Relaxed point defects in Se2ZnLi2 (Pmn21)

Each is one defect in a periodic cell, named by the atoms that it adds and removes. Nearby atoms may have rearranged, and its site needn't be the most stable one. Unless it was free, the lattice is the bulk crystal's, which may come from another functional.

One Se vacancy (Li20Se19Zn10, charge +2), loosely relaxed in r2SCAN+rVV10:
49
Lattice="-8.117 0 5.9677 0 8.2349 -5.9677 -4.0585 -8.2349 -5.9677" pbc="T T T"
Se -6.079 -1.015 -8.91
Li -4.063 -5.192 -7.897
Li -6.138 -3.245 -7.694
Li -4.072 2.794 -7.677
Li -2.077 5.013 -7.69
Zn -4.058 -0.904 -7.474
Zn -8.104 -0.954 -7.438
Se -8.123 -3.079 -6.253
Se -4.068 -3.139 -6.306
Se -4.073 5.12 -6.29
Se -8.066 0.986 -5.955
Se -4.053 0.952 -5.945
Li -6.101 -2.781 -4.753
Li -8.141 -4.989 -4.744
Li -10.15 -2.83 -4.74
Li -4.072 3.195 -4.718
Li -8.07 3.267 -4.729
Li -2.063 5.389 -4.744
Li -4.066 -4.945 -4.645
Zn -2.02 0.939 -4.587
Zn -6.031 0.926 -4.511
Zn -6.644 -7.336 -4.127
Zn -9.58 0.911 -4.135
Se -6.096 -5.181 -3.305
Se -10.15 -5.142 -3.322
Se -10.149 3.066 -3.313
Se -6.086 3.086 -3.279
Se -2.031 3.086 -3.323
Se -10.169 -1.01 -2.958
Se -6.1 -0.961 -2.973
Se -2.109 -0.94 -3.01
Li -4.052 2.844 -1.758
Li -8.153 -5.33 -1.71
Li -10.105 -3.22 -1.726
Li -6.103 -3.199 -1.736
Li -8.088 2.887 -1.726
Li -6.031 5.018 -1.733
Zn -4.114 -0.964 -1.509
Zn -8.102 -0.937 -1.539
Se -8.11 -3.063 -0.294
Se -8.121 5.231 -0.335
Se -8.146 0.973 -0.029
Se -4.073 0.97 0.002
Li -10.147 -2.795 1.188
Li -6.057 -2.839 1.238
Li -8.127 3.207 1.181
Zn -6.152 0.951 1.368
Se -6.012 -0.915 2.963
Zn -8.115 -1.301 3.955

One Se vacancy (Li20Se19Zn10, charge -2), relaxed in r2SCAN+rVV10:
49
Lattice="-8.117 0 5.9677 0 8.2349 -5.9677 -4.0585 -8.2349 -5.9677" pbc="T T T"
Se -6.11 -0.928 -8.888
Li -4.112 -5.574 -7.785
Li -6.148 -3.155 -7.704
Li -4.141 2.928 -7.649
Li -2.012 5.187 -7.6
Zn -4.171 -1.039 -7.471
Zn -8.108 -0.908 -7.53
Se -4.109 -3.321 -6.263
Se -8.16 -3.099 -6.235
Se -4.091 5.213 -6.228
Se -4.161 0.955 -5.969
Se -8.245 0.94 -5.857
Zn -4.002 -7.639 -5.845
Li -8.007 -5.166 -4.682
Li -10.133 -2.843 -4.657
Li -4.102 3.216 -4.713
Li -2.071 5.512 -4.67
Li -6.104 -2.945 -4.631
Zn -2.118 0.931 -4.59
Li -8.177 3.166 -4.649
Li -4.081 -5.226 -4.516
Zn -6.181 0.942 -4.531
Zn -10.368 1.014 -4.32
Se -10.152 -5.201 -3.287
Se -6.123 3.123 -3.259
Se -2.083 3.063 -3.297
Se -6.095 -5.062 -3.19
Se -2.269 -1.057 -3.197
Se -10.115 3.171 -3.092
Se -6.207 -0.947 -2.972
Se -10.188 -1 -2.831
Li -8.069 -5.448 -1.716
Li -10.168 -3.274 -1.696
Li -6.128 -3.166 -1.704
Li -4.128 2.838 -1.684
Li -6.154 5.161 -1.687
Zn -4.166 -0.833 -1.582
Li -8.097 2.96 -1.618
Zn -8.176 -0.926 -1.478
Se -8.159 -3.1 -0.23
Se -8.126 5.313 -0.209
Se -8.149 0.992 0.038
Se -3.985 0.961 -0.032
Li -10.244 -3.006 1.244
Li -6.113 -2.85 1.274
Zn -5.988 0.891 1.305
Li -8.142 3.28 1.268
Se -6.101 -0.954 2.928
Zn -8.374 -0.481 4.037

One Se vacancy (Li20Se19Zn10, charge -3, atomic moments summing to 0.4 μB), loosely relaxed in r2SCAN+rVV10:
49
Lattice="-8.117 0 5.9677 0 8.2349 -5.9677 -4.0585 -8.2349 -5.9677" pbc="T T T"
Se -6.091 -0.911 -8.918
Li -4.167 -5.388 -7.705
Li -6.141 -3.111 -7.702
Li -4.12 2.951 -7.685
Zn -8.089 -0.91 -7.562
Li -1.991 5.142 -7.615
Zn -4.153 -0.976 -7.486
Se -8.16 -3.101 -6.234
Se -4.114 -3.149 -6.244
Se -4.077 5.227 -6.226
Zn -4.099 -7.317 -5.981
Se -4.12 1.008 -5.97
Se -8.217 0.922 -5.882
Li -8.01 -5.155 -4.672
Li -10.181 -2.857 -4.675
Li -4.098 3.239 -4.718
Li -2 5.504 -4.695
Li -4.104 -5.172 -4.603
Li -6.118 -2.918 -4.629
Zn -6.163 0.939 -4.571
Li -8.195 3.115 -4.642
Zn -2.109 0.927 -4.532
Zn -10.481 0.933 -4.433
Se -10.143 -5.216 -3.252
Se -6.119 3.099 -3.266
Se -2.1 3.096 -3.298
Se -6.094 -5.024 -3.186
Se -2.265 -1.073 -3.172
Se -10.128 3.151 -3.123
Se -6.206 -0.935 -2.967
Se -10.159 -1.018 -2.837
Li -8.056 -5.454 -1.706
Li -10.169 -3.263 -1.677
Li -6.115 -3.151 -1.691
Li -4.111 2.849 -1.679
Li -6.161 5.127 -1.682
Zn -4.157 -0.828 -1.58
Li -8.124 2.878 -1.614
Zn -8.18 -0.969 -1.466
Se -8.145 -3.138 -0.213
Se -8.12 5.061 -0.228
Se -4.015 0.973 -0.026
Se -8.157 0.925 0.066
Li -10.235 -3.012 1.266
Li -6.104 -2.869 1.282
Zn -5.996 0.865 1.341
Li -8.128 3.158 1.305
Se -6.084 -0.994 2.936
Zn -8.339 -0.571 4.204

One interstitial Se atom (Li20Se21Zn10, charge -2), loosely relaxed in r2SCAN+rVV10:
51
Lattice="-8.117 0 5.9677 0 8.2349 -5.9677 -4.0585 -8.2349 -5.9677" pbc="T T T"
Se -6.192 -0.923 -8.96
Li -2.094 4.87 -7.918
Li -4.151 2.738 -7.714
Zn -4.186 -1.226 -7.509
Zn -8.155 -0.971 -7.475
Se -4.382 -3.523 -6.74
Se -8.174 -3.113 -6.239
Se -4.206 0.794 -6.023
Se -8.219 0.926 -5.94
Se -3.895 -7.31 -5.664
Li -4.249 3.135 -4.94
Li -2.116 5.518 -4.885
Li -8.116 -5.113 -4.74
Li -10.195 -3.019 -4.713
Li -5.667 -2.796 -4.699
Zn -6.097 -7.274 -4.571
Zn -6.196 0.843 -4.575
Zn -2.234 0.988 -4.597
Li -3.646 -4.669 -4.524
Li -8.366 3.222 -4.54
Zn -10.086 0.687 -4.298
Se -3.101 -2.324 -3.919
Se -2.244 3.325 -3.664
Se -10.198 -5.274 -3.28
Se -6.069 -5.133 -3.328
Se -6.123 3.032 -3.336
Se -10.219 -1.274 -2.902
Se -6.257 -0.912 -2.926
Se -10.05 2.569 -2.85
Se -1.688 0.268 -2.359
Zn -3.86 -1.085 -1.965
Li -2.331 5.014 -1.962
Li -0.344 2.455 -1.875
Li -6.089 -3.164 -1.803
Li -4.005 2.678 -1.842
Li -8.07 -5.444 -1.744
Li -6.076 4.95 -1.748
Li -7.957 2.658 -1.634
Li -10.219 -3.435 -1.52
Zn -8.223 -1.015 -1.547
Se -4.1 -3.081 -0.379
Se -8.15 5.083 -0.389
Se -8.08 -3.174 -0.258
Se -4.117 0.868 0.024
Se -8.179 0.794 0.123
Li -6.023 -2.937 1.212
Li -8.181 3.173 1.251
Zn -6.053 0.849 1.457
Li -8.951 -1.466 1.6
Se -6.113 -1.071 2.992
Zn -7.95 -0.886 4.644

One interstitial Se atom (Li20Se21Zn10, charge -1, atomic moments summing to 0.7 μB), loosely relaxed in r2SCAN+rVV10:
51
Lattice="-8.117 0 5.9677 0 8.2349 -5.9677 -4.0585 -8.2349 -5.9677" pbc="T T T"
Se -6.172 -0.944 -8.965
Li -6.341 -3.201 -7.856
Li -4.141 2.744 -7.699
Zn -4.164 -1.127 -7.521
Zn -8.142 -0.963 -7.486
Se -4.313 -3.409 -6.611
Se -8.182 -3.116 -6.234
Se -4.183 0.847 -6.003
Se -8.212 0.925 -5.947
Se -3.938 -7.284 -5.738
Li -4.165 3.147 -4.868
Li -5.964 -2.852 -4.754
Li -2.081 5.455 -4.841
Li -8.14 -5.122 -4.728
Li -10.207 -3.012 -4.701
Zn -6.12 -7.304 -4.589
Zn -6.186 0.864 -4.577
Zn -2.211 0.975 -4.57
Li -8.344 3.221 -4.571
Li -3.687 -4.713 -4.488
Zn -10.103 0.74 -4.343
Se -3.108 -2.205 -4.075
Se -2.168 3.238 -3.501
Se -10.2 -5.271 -3.256
Se -6.065 -5.15 -3.346
Se -6.111 3.04 -3.34
Se -6.277 -0.94 -2.959
Se -10.234 -1.223 -2.93
Se -10.06 2.627 -2.889
Se -1.771 -0.087 -2.404
Li -2.068 -3.271 -2.035
Zn -4.034 -1.079 -1.864
Li -6.082 -3.201 -1.806
Li -0.261 2.526 -1.822
Li -4.064 2.729 -1.789
Li -8.066 -5.456 -1.745
Li -6.085 4.946 -1.746
Li -10.186 -3.388 -1.557
Zn -8.238 -1.011 -1.559
Li -7.972 2.664 -1.646
Se -4.053 -3.111 -0.403
Se -8.146 5.058 -0.371
Se -8.057 -3.176 -0.285
Se -4.14 0.87 0.006
Se -8.187 0.794 0.126
Li -6 -2.948 1.194
Li -8.163 3.157 1.262
Li -8.863 -1.495 1.502
Zn -6.065 0.853 1.468
Se -6.102 -1.078 2.988
Zn -7.882 -0.926 4.681

Se in place of one Li atom (Li19Se21Zn10, charge +1), loosely relaxed in r2SCAN+rVV10:
50
Lattice="-8.117 0 5.9677 0 8.2349 -5.9677 -4.0585 -8.2349 -5.9677" pbc="T T T"
Se -6.11 -0.968 -8.964
Li -6.165 -3.202 -7.772
Li -2.042 4.987 -7.77
Li -4.041 -5.392 -7.641
Zn -4.075 -0.732 -7.641
Zn -8.134 -0.895 -7.549
Li -4.081 2.791 -7.427
Se -4.078 -2.955 -6.443
Se -8.106 -3.058 -6.258
Se -4.074 5.128 -6.262
Se -4.038 -7.323 -6.021
Se -8.092 0.951 -5.933
Se -4.065 0.904 -5.826
Li -6.093 -2.231 -5.008
Zn -6.037 -7.45 -4.684
Li -8.022 -5.011 -4.729
Li -10.152 -2.883 -4.734
Li -2.023 5.366 -4.744
Zn -10.179 0.772 -4.644
Li -8.235 3.243 -4.64
Li -4.064 3.223 -4.643
Zn -6.121 0.962 -4.459
Zn -2.009 0.933 -4.435
Se -3.997 -4.381 -4.132
Se -10.083 -5.184 -3.302
Se -6.139 3.117 -3.278
Se -6.029 -5.389 -3.169
Se -2.027 3.071 -3.246
Se -10.14 -1.005 -2.975
Se -10.162 2.732 -3.04
Se -2.021 -0.966 -2.91
Se -6.103 -0.914 -2.902
Li -10.11 -3.226 -1.823
Li -6.081 -3.201 -1.807
Li -4.085 2.826 -1.723
Li -6.073 5.066 -1.721
Li -8.252 -5.379 -1.597
Zn -8.138 -0.906 -1.54
Zn -4.052 -0.936 -1.521
Li -7.949 2.849 -1.549
Se -8.143 -3.104 -0.312
Se -8.121 5.099 -0.299
Se -4.055 0.956 0.01
Se -8.132 0.917 0.077
Li -10.148 -2.162 0.892
Li -6.104 -2.847 1.234
Li -8.109 3.185 1.31
Zn -6.064 0.88 1.44
Se -6.074 -0.991 2.986
Zn -8.08 -0.963 4.435

Se in place of one Li atom (Li19Se21Zn10, charge +3), loosely relaxed in r2SCAN+rVV10:
50
Lattice="-8.117 0 5.9677 0 8.2349 -5.9677 -4.0585 -8.2349 -5.9677" pbc="T T T"
Se -6.095 -0.978 -8.89
Li -4.018 -5.539 -7.714
Li -6.173 -3.28 -7.692
Zn -4.077 -0.526 -7.717
Li -1.959 4.95 -7.691
Zn -8.209 -0.924 -7.55
Li -4.077 2.702 -7.398
Se -8.128 -3.066 -6.257
Se -4.061 5.06 -6.305
Se -4.048 -3.174 -6.181
Se -4.056 -7.383 -6.078
Se -8.087 0.892 -5.879
Se -4.066 0.838 -5.76
Li -6.303 -1.707 -5.269
Zn -6.012 -7.566 -4.746
Li -8.009 -4.975 -4.716
Li -10.161 -2.904 -4.722
Zn -10.236 0.655 -4.741
Li -8.219 3.283 -4.652
Li -2.003 5.349 -4.731
Li -4.059 3.217 -4.612
Zn -6.132 0.993 -4.363
Zn -1.999 0.932 -4.341
Se -4.039 -3.877 -3.912
Se -5.854 -5.335 -3.344
Se -10.081 -5.196 -3.302
Se -10.376 2.881 -3.325
Se -6.153 3.118 -3.265
Se -2.021 3.056 -3.214
Se -2.052 -1.052 -2.92
Se -10.162 -0.99 -2.922
Se -6.061 -0.959 -2.901
Li -10.099 -3.28 -1.806
Li -6.13 -3.233 -1.78
Li -4.094 2.802 -1.694
Li -6.074 5.058 -1.722
Li -8.328 -5.464 -1.566
Zn -8.074 -0.94 -1.561
Zn -4.039 -0.945 -1.466
Li -7.855 2.783 -1.491
Se -8.129 -3.151 -0.356
Se -8.105 5.053 -0.287
Se -8.173 0.849 0.095
Se -4.055 0.936 0.054
Li -9.896 -1.739 0.678
Li -6.092 -2.862 1.203
Li -8.112 3.151 1.317
Zn -6.082 0.869 1.456
Se -6.091 -1.025 2.957
Zn -8.09 -1.053 4.388

Se in place of one Li atom (Li19Se21Zn10, charge -1), loosely relaxed in r2SCAN+rVV10:
50
Lattice="-8.117 0 5.9677 0 8.2349 -5.9677 -4.0585 -8.2349 -5.9677" pbc="T T T"
Se -6.062 -0.868 -8.927
Li -4.106 -5.388 -7.712
Li -6.11 -3.167 -7.742
Zn -8.12 -0.891 -7.559
Zn -4.017 -0.907 -7.58
Se -3.166 2.141 -7.425
Li -2.399 4.654 -7.442
Se -4.082 -3.121 -6.34
Se -8.166 -3.029 -6.337
Se -8.092 0.984 -5.997
Se -4.086 -7.264 -5.936
Se -4.037 0.58 -5.616
Li -3.98 3.211 -5.133
Li -7.973 3.228 -4.868
Li -8.218 -4.941 -4.777
Li -10.224 -2.853 -4.77
Li -6.139 -2.833 -4.751
Li -1.967 5.482 -4.672
Li -4.12 -5.007 -4.65
Zn -10.141 0.99 -4.582
Zn -6.124 -7.203 -4.523
Zn -1.903 0.848 -4.38
Zn -6.186 0.916 -4.437
Se -10.025 3.288 -3.613
Se -6.225 -5.033 -3.405
Se -6.069 3.113 -3.357
Se -10.215 -5.145 -3.322
Se -2.062 3.101 -3.349
Se -10.107 -0.957 -3.045
Se -6.069 -0.986 -2.959
Se -2.026 -1.032 -2.881
Li -8.144 -5.361 -1.827
Li -10.154 -3.198 -1.784
Li -8.288 2.766 -1.792
Li -4.074 2.92 -1.826
Li -6.153 5.03 -1.77
Li -5.795 -3.442 -1.579
Zn -8.085 -0.943 -1.598
Zn -4.069 -0.813 -1.52
Se -8.092 -3.093 -0.405
Se -8.19 5.085 -0.352
Se -8.077 0.89 0.039
Se -4.056 1.117 -0.03
Se -4.114 -2.641 0.053
Li -10.137 -2.714 1.142
Li -8.162 3.155 1.19
Li -6.219 -2.737 1.304
Zn -6.047 0.909 1.402
Se -6.131 -0.901 3.056
Zn -8.163 -0.945 4.485

Se in place of one Li atom (Li19Se21Zn10, charge -3), loosely relaxed in r2SCAN+rVV10:
50
Lattice="-8.117 0 5.9677 0 8.2349 -5.9677 -4.0585 -8.2349 -5.9677" pbc="T T T"
Se -6.102 -0.815 -8.952
Li -6.018 -3.138 -7.775
Li -4.099 -5.65 -7.741
Zn -8.158 -0.79 -7.592
Zn -4.152 0.058 -7.62
Li -2.214 4.908 -7.554
Se -4.971 2.19 -6.805
Se -4.092 -3.605 -6.467
Se -8.123 -2.938 -6.378
Se -8.207 0.948 -5.912
Se -4.076 -7.361 -5.841
Se -3.723 -0.583 -5.355
Li -8.311 -4.893 -4.914
Li -5.892 -2.687 -4.895
Li -4.054 3.341 -4.916
Zn -5.811 0.946 -4.817
Li -8.092 3.224 -4.773
Li -10.15 -2.726 -4.706
Li -1.907 5.519 -4.686
Zn -6.204 -7.149 -4.579
Li -4.061 -5.109 -4.603
Zn -2.013 0.808 -4.478
Zn -10.141 0.969 -4.469
Se -6.307 -4.882 -3.689
Se -2.075 3.048 -3.399
Se -10.141 -5.164 -3.299
Se -6.067 3.149 -3.313
Se -10.077 3.16 -3.322
Se -6.164 -0.862 -2.973
Se -10.243 -0.878 -2.895
Se -1.892 -0.995 -2.714
Li -7.834 -5.446 -1.755
Li -8.09 2.827 -1.798
Li -4.06 2.99 -1.835
Li -6.086 5.082 -1.794
Li -10.201 -3.193 -1.729
Zn -8.121 -0.937 -1.581
Zn -4.12 -0.814 -1.611
Li -5.682 -3.727 -1.54
Se -8.076 -3.087 -0.379
Se -8.07 5.047 -0.279
Se -4.126 1.127 -0.102
Se -4.016 -2.618 0.008
Se -8.138 0.966 0.004
Li -10.353 -2.731 1.132
Li -6.166 -2.781 1.271
Li -8.103 3.153 1.274
Zn -6.093 0.974 1.369
Se -6.152 -0.883 2.992
Zn -8.064 -0.976 4.594

Se in place of one Li atom (Li19Se21Zn10, charge +2, atomic moments summing to 0.6 μB), loosely relaxed in r2SCAN+rVV10:
50
Lattice="-8.117 0 5.9677 0 8.2349 -5.9677 -4.0585 -8.2349 -5.9677" pbc="T T T"
Se -6.103 -0.986 -8.921
Li -4.025 -5.449 -7.677
Li -6.162 -3.251 -7.73
Zn -4.071 -0.677 -7.655
Li -2.015 4.977 -7.728
Zn -8.183 -0.916 -7.557
Li -4.074 2.738 -7.378
Se -8.116 -3.066 -6.257
Se -4.059 -3.02 -6.35
Se -4.068 5.091 -6.263
Se -4.04 -7.332 -6.036
Se -8.092 0.914 -5.909
Se -4.066 0.857 -5.775
Li -6.195 -1.838 -5.221
Zn -6.02 -7.524 -4.713
Li -7.99 -4.992 -4.715
Li -10.157 -2.907 -4.729
Zn -10.206 0.709 -4.685
Li -2.017 5.349 -4.731
Li -4.069 3.221 -4.61
Li -8.248 3.27 -4.646
Zn -1.999 0.933 -4.369
Zn -6.138 0.99 -4.397
Se -4.025 -4.145 -4.003
Se -10.074 -5.198 -3.307
Se -6.159 3.125 -3.266
Se -5.922 -5.414 -3.23
Se -10.273 2.763 -3.15
Se -2.024 3.063 -3.227
Se -10.149 -1.013 -2.951
Se -2.031 -1.015 -2.912
Se -6.082 -0.935 -2.903
Li -10.106 -3.27 -1.818
Li -6.082 -3.216 -1.815
Li -4.097 2.813 -1.702
Li -6.081 5.065 -1.714
Li -8.269 -5.427 -1.595
Zn -8.1 -0.929 -1.556
Zn -4.046 -0.956 -1.498
Li -7.945 2.822 -1.539
Se -8.124 -3.138 -0.35
Se -8.121 5.082 -0.292
Se -4.051 0.937 0.032
Se -8.16 0.881 0.081
Li -10.009 -1.871 0.724
Li -6.105 -2.855 1.217
Li -8.108 3.165 1.309
Zn -6.075 0.872 1.442
Se -6.091 -1.007 2.97
Zn -8.087 -0.99 4.418

Se in place of one Li atom (Li19Se21Zn10, charge -2, atomic moments summing to 0.7 μB), loosely relaxed in r2SCAN+rVV10:
50
Lattice="-8.117 0 5.9677 0 8.2349 -5.9677 -4.0585 -8.2349 -5.9677" pbc="T T T"
Se -6.082 -0.874 -8.976
Zn -4.098 0 -7.782
Li -4.086 -5.509 -7.654
Li -5.978 -3.134 -7.708
Zn -8.126 -0.839 -7.605
Li -2.267 4.808 -7.542
Se -4.78 2.193 -6.998
Se -8.125 -2.971 -6.356
Se -4.067 -3.446 -6.28
Se -8.16 0.973 -5.989
Se -4.073 -7.348 -5.884
Se -3.871 -0.214 -5.387
Li -3.997 3.298 -4.962
Li -8.307 -4.921 -4.876
Li -6.007 -2.756 -4.8
Zn -5.942 1.019 -4.801
Li -8.054 3.213 -4.787
Li -10.181 -2.76 -4.726
Li -1.905 5.47 -4.689
Zn -6.195 -7.22 -4.595
Li -4.056 -5.118 -4.535
Zn -10.11 0.966 -4.522
Zn -1.938 0.837 -4.414
Se -6.31 -4.988 -3.562
Se -6.022 3.112 -3.369
Se -2.041 3.078 -3.355
Se -10.184 -5.13 -3.292
Se -10.013 3.114 -3.342
Se -10.202 -0.89 -2.934
Se -6.171 -0.925 -2.948
Se -1.942 -1.043 -2.793
Li -8.079 -5.359 -1.794
Li -8.052 2.79 -1.81
Li -4.038 2.963 -1.83
Li -6.078 5.055 -1.804
Li -10.244 -3.148 -1.701
Li -5.796 -3.482 -1.586
Zn -8.109 -0.943 -1.552
Zn -4.124 -0.823 -1.604
Se -8.102 -3.095 -0.355
Se -8.088 5.038 -0.328
Se -4.118 1.117 -0.087
Se -4.027 -2.632 0.01
Se -8.129 0.957 0.021
Li -10.21 -2.882 1.231
Li -8.116 3.159 1.25
Li -6.158 -2.777 1.272
Zn -6.087 0.961 1.396
Se -6.14 -0.896 3.005
Zn -8.102 -0.983 4.54

Li in place of one Se atom (Li21Se19Zn10, charge +1), relaxed in r2SCAN+rVV10:
50
Lattice="-8.117 0 5.9677 0 8.2349 -5.9677 -4.0585 -8.2349 -5.9677" pbc="T T T"
Se -6.082 -0.984 -8.987
Li -4.002 2.14 -8.099
Li -4.077 -5.434 -7.802
Li -6.103 -3.262 -7.766
Li -2.091 4.934 -7.71
Zn -3.985 -0.998 -7.508
Zn -8.037 -0.958 -7.409
Se -8.11 -3.161 -6.346
Se -4.088 -3.15 -6.347
Se -4.036 -7.299 -5.993
Se -4.049 0.891 -5.965
Se -8.032 0.924 -5.929
Li -4.154 3.296 -4.899
Li -4.06 -5.055 -4.776
Li -10.127 -2.87 -4.811
Li -8.059 -5.081 -4.743
Li -6.095 -2.858 -4.719
Li -7.978 3.228 -4.718
Li -1.691 5.394 -4.744
Zn -6.046 -7.283 -4.566
Zn -10.093 0.88 -4.617
Zn -2.031 0.897 -4.576
Zn -6.031 0.788 -4.444
Se -2.041 3.128 -3.482
Se -6.049 -5.173 -3.263
Se -10.13 -5.123 -3.348
Se -6.013 2.945 -3.301
Se -10.12 3.037 -3.35
Se -1.954 -1.028 -3.053
Se -10.128 -0.988 -3.029
Se -5.929 -1.089 -2.917
Li -6.018 4.994 -1.957
Li -10.138 -3.211 -1.775
Li -8.052 2.72 -1.832
Li -4.007 2.714 -1.839
Li -8.121 -5.452 -1.749
Zn -8.031 -1.013 -1.716
Li -5.912 -3.271 -1.552
Zn -3.926 -1.487 -1.243
Se -8.058 5.06 -0.463
Se -8.116 -3.12 -0.345
Se -8.071 0.848 -0.017
Se -3.997 0.873 -0.024
Li -8.065 3.129 1.139
Li -10.231 -2.982 1.194
Li -7.887 -1.352 1.387
Li -4.175 -1.31 1.384
Zn -6.022 1.016 1.388
Se -6.021 -0.863 3.033
Zn -8.146 -0.96 4.432

Li in place of one Se atom (Li21Se19Zn10, charge +3), loosely relaxed in r2SCAN+rVV10:
50
Lattice="-8.117 0 5.9677 0 8.2349 -5.9677 -4.0585 -8.2349 -5.9677" pbc="T T T"
Se -6.079 -0.876 -8.875
Li -4.069 2.02 -8.146
Li -4.081 -5.44 -7.801
Li -1.948 4.997 -7.837
Li -6.14 -3.242 -7.691
Zn -8.115 -0.988 -7.39
Zn -3.968 -0.992 -7.423
Se -4.07 -3.153 -6.361
Se -8.108 -3.148 -6.272
Se -4.034 -7.274 -6.006
Se -8.137 0.922 -5.966
Se -4.064 0.909 -5.919
Li -4.046 -5.021 -4.786
Li -10.107 -2.896 -4.772
Li -6.044 -2.867 -4.79
Li -8.188 3.096 -4.807
Li -4.062 3.108 -4.768
Li -8.106 -5.092 -4.736
Zn -5.992 -7.284 -4.604
Zn -10.143 0.871 -4.57
Zn -6.135 0.902 -4.592
Zn -1.986 0.932 -4.614
Li -1.032 5.49 -4.198
Se -10.17 -5.182 -3.379
Se -6.09 3.106 -3.385
Se -2.034 3.137 -3.408
Se -6.067 -5.184 -3.328
Se -10.178 3.049 -3.314
Se -10.192 -1.008 -3.015
Se -6.112 -0.996 -3.017
Se -1.991 -0.986 -3.032
Zn -4.053 -0.417 -2.03
Li -6.223 -3.241 -1.895
Li -8.145 -5.513 -1.813
Li -10.151 -3.278 -1.804
Li -8.116 2.745 -1.835
Li -4.047 2.878 -1.795
Li -6.042 4.969 -1.712
Zn -8.174 -0.977 -1.594
Se -8.126 -3.152 -0.389
Se -8.129 5.109 -0.397
Se -8.125 0.895 -0.068
Se -4.055 0.822 0.015
Li -10.199 -2.875 1.144
Li -8.108 3.085 1.096
Zn -6.204 0.926 1.409
Li -6.808 -2.848 1.608
Li -4.009 -1.135 1.608
Se -6.057 -0.953 3.015
Zn -8.156 -0.932 4.465

Li in place of one Se atom (Li21Se19Zn10, charge -1), relaxed in r2SCAN+rVV10:
50
Lattice="-8.117 0 5.9677 0 8.2349 -5.9677 -4.0585 -8.2349 -5.9677" pbc="T T T"
Se -5.951 -0.88 -8.923
Li -4.002 -5.32 -7.729
Li -5.999 -3.106 -7.71
Li -3.979 2.849 -7.717
Zn -8.044 -0.848 -7.559
Li -1.906 5.162 -7.591
Zn -3.986 -0.961 -7.471
Se -8.055 -3.079 -6.311
Se -3.967 -3.177 -6.235
Se -8.269 0.953 -5.879
Se -4.125 0.964 -5.936
Li -8.004 -5.249 -4.793
Li -4.029 3.233 -4.751
Zn -4.739 -7.458 -4.651
Li -6.06 -3.032 -4.747
Li -10.034 -2.858 -4.678
Li -8.118 3.189 -4.718
Li -1.958 5.489 -4.692
Li -3.851 -4.988 -4.553
Zn -6.195 0.948 -4.552
Zn -2.121 0.923 -4.517
Zn -10.456 0.996 -4.414
Se -5.977 -5.25 -3.356
Se -6.078 3.148 -3.352
Se -10.068 -5.192 -3.271
Se -2.001 3.101 -3.251
Se -6.24 -1.068 -3.142
Se -9.99 3.24 -3.149
Se -10.082 -0.995 -2.88
Se -2.088 -0.858 -2.874
Li -8.003 -5.514 -1.757
Li -6.046 -3.297 -1.794
Zn -4.283 -0.981 -1.756
Li -4.098 3.041 -1.835
Li -10.043 -3.229 -1.703
Li -6.109 5.116 -1.713
Li -8.012 2.903 -1.639
Zn -8.096 -0.943 -1.499
Zn -2.211 0.493 -0.472
Se -4.569 1.07 -0.391
Se -8.029 -3.109 -0.288
Se -4.03 -3.003 -0.302
Se -8.03 5.173 -0.17
Se -8.221 0.941 0.061
Li -10.039 -2.79 1.327
Li -6.043 -2.769 1.275
Li -8.071 3.209 1.276
Zn -6.186 0.862 1.468
Se -6.049 -0.919 3.052
Li -8.036 -0.764 4.721

Li in place of one Se atom (Li21Se19Zn10, charge -3), relaxed in r2SCAN+rVV10:
50
Lattice="-8.117 0 5.9677 0 8.2349 -5.9677 -4.0585 -8.2349 -5.9677" pbc="T T T"
Li -4.059 -0.87 -10.624
Se -6.015 -0.989 -9
Li -6.038 -3.155 -7.665
Li -4.038 3.005 -7.702
Li -3.999 -5.222 -7.56
Zn -8.062 -0.908 -7.623
Li -1.937 5.199 -7.586
Zn -4.058 -0.918 -7.511
Se -8.108 -3.111 -6.291
Se -4.037 -2.987 -6.19
Se -4.077 5.255 -6.199
Se -8.022 0.926 -6.038
Se -4.044 1.047 -5.999
Li -7.943 -5.187 -4.701
Li -6.095 -2.905 -4.653
Li -8.3 3.042 -4.696
Li -4.104 3.232 -4.725
Li -4.006 -5.031 -4.612
Li -10.021 -2.974 -4.631
Zn -6.081 0.929 -4.613
Li -2.08 5.299 -4.648
Zn -2.082 0.915 -4.536
Se -6.14 3.107 -3.3
Se -2.066 3.09 -3.289
Se -10.093 -5.213 -3.224
Se -6.037 -5.017 -3.207
Se -10.122 3.278 -3.112
Se -10.175 -0.964 -3.001
Se -6.163 -0.93 -3.005
Se -2.104 -0.948 -3.027
Li -7.986 -5.399 -1.727
Li -10.152 -3.14 -1.704
Li -6.081 -3.138 -1.696
Li -8.168 2.87 -1.667
Li -4.11 2.858 -1.715
Li -6.164 5.105 -1.675
Zn -8.191 -0.932 -1.573
Zn -4.109 -0.852 -1.618
Se -8.13 -3.074 -0.259
Zn -1.398 1.489 -0.183
Se -8.069 5.085 -0.091
Se -8.165 0.935 0.024
Se -4.172 0.966 -0.044
Zn -10.787 -6.991 0.193
Li -6.137 -2.829 1.296
Li -10.144 -2.877 1.363
Zn -6.091 0.844 1.403
Li -8.088 3.114 1.352
Se -6.128 -0.966 3.029
Zn -8.197 -0.462 4.76
